Relaxed structures: P63/mmc CaIn2P2(0001) on Fm-3m SrF2(111)

1 cell of CaIn2P2(0001) on 1 of SrF2(111), with [1-210] along [10-1]; the film is strained by +1.2% and +1.2% in the plane and −0.6% along its normal. The learned potential PET-MAD placed the film on the substrate, for up to three pairs of terminations. DFT then relaxed up to 6 Å on each side of the interface, with the rest of the substrate held and the rest of the film rigid, and the same atoms of each slab alone.

The interface (3 Ca, 12 F, 6 In, 6 P and 6 Sr atoms), relaxed in r2SCAN+rVV10:
33
Lattice="4.0827 0 0 -2.0414 3.5358 0 0 0 57.6" pbc="T T F"
F 0.004 0.002 6.866
Sr 2.043 1.178 7.681
F 0.004 2.357 8.52
F 2.043 1.18 10.158
Sr -0.002 2.357 10.998
F 0 0 11.834
F 0 2.357 13.501
Sr 0 0 14.334
F 2.041 1.179 15.168
F 0 0 16.834
Sr 2.041 1.179 17.668
F 0 2.357 18.501
F 2.041 1.179 20.168
Sr -0.001 2.357 21.001
F -2.041 3.535 21.844
F 0.001 2.355 23.478
Sr -2.04 3.533 24.322
F 2.042 1.176 25.11
In 0.001 2.349 27.452
P 2.042 3.528 28.611
Ca 2.042 1.17 30.401
P 0.001 2.349 32.179
In 2.042 3.527 33.342
In 2.042 3.527 36.124
P 0.001 2.349 37.287
Ca 2.043 1.17 39.06
P 2.043 3.527 40.835
In 0.001 2.349 41.997
In 0.001 2.349 44.78
P 2.042 3.527 45.942
Ca 2.041 1.174 47.74
P -0.001 2.351 49.455
In 2.043 3.527 50.697

The strained slab of P63/mmc CaIn2P2(0001) alone (3 Ca, 6 In and 6 P atoms), relaxed in r2SCAN+rVV10:
15
Lattice="4.0827 0 0 -2.0414 3.5358 0 0 0 38.4" pbc="T T F"
In 0.003 2.345 7.585
P 2.044 3.523 8.766
Ca 2.044 1.166 10.54
P 0.003 2.345 12.32
In 2.044 3.523 13.482
In 2.044 3.524 16.265
P 0.003 2.345 17.428
Ca 2.044 1.167 19.201
P 2.044 3.523 20.976
In 0.003 2.345 22.138
In 0.003 2.345 24.921
P 2.044 3.523 26.083
Ca 2.042 1.17 27.881
P 0.001 2.347 29.596
In 2.045 3.523 30.838
